Relaxed surfaces of Zr2CSe (P63/mmc)

Miller indices refer to the conventional cell with roughly a = 3.5 Å, c = 12.7 Å. A slab's termination, or an adsorbate's site, needn't be the most stable one. Unless it was free, the lattice is the bulk crystal's, which may come from another functional.

A (0001) slab (4 C, 4 Se and 8 Zr atoms), relaxed in RPBE:
16
Lattice="3.4983 0 0 0 6.0592 0 0 0 27.6914" pbc="T T F"
Se 1.749 0.933 7.555
Zr 0 1.951 9.414
Zr 1.749 5.138 9.49
C 1.749 3.029 10.64
C 0 0.023 10.662
Zr 1.749 1.038 11.906
Zr 0 4.032 11.862
Se 0 2.034 13.848
Se 1.749 5.064 13.844
Zr 1.749 1.002 15.829
Zr 0 4.068 15.785
C 1.749 3.052 17.03
C 0 6.058 17.051
Zr 0 2.109 18.201
Zr 1.749 4.981 18.277
Se 0 3.962 20.136

A (0001) slab with O added as an adsorbate (8 C, 1 O, 8 Se and 16 Zr atoms), relaxed in RPBE with the first 22 atoms held:
33
Lattice="3.4983 6.0592 0 -3.4983 6.0592 0 0 0 27.6914" pbc="T T F"
Se -1.749 6.992 6.305
Se 1.749 6.992 6.305
Zr 0 1.951 8.164
Zr -1.749 5.138 8.24
Zr 1.749 5.138 8.24
Zr 0 8.01 8.164
C 0 0.023 9.412
C -1.749 3.029 9.39
C 1.749 3.029 9.39
C 0 6.082 9.412
Zr 0 4.032 10.612
Zr 0 10.091 10.612
Zr -1.749 7.098 10.656
Zr 1.749 7.098 10.656
Se 0 2.034 12.598
Se -1.749 5.064 12.594
Se 1.749 5.064 12.594
Se 0 8.093 12.598
Zr 0 4.068 14.535
Zr 0 10.127 14.535
Zr -1.749 7.061 14.579
Zr 1.749 7.061 14.579
C -1.749 3.038 15.746
C 1.749 3.037 15.775
C -3.494 6.063 15.781
C -0.004 6.063 15.781
Zr 1.749 4.978 17.019
Zr 0.146 2.039 17.06
Zr -1.749 5.153 17.14
Zr -0.146 8.099 17.06
O -1.749 7.101 18.041
Se 0.025 4.031 18.89
Se -0.025 10.09 18.89
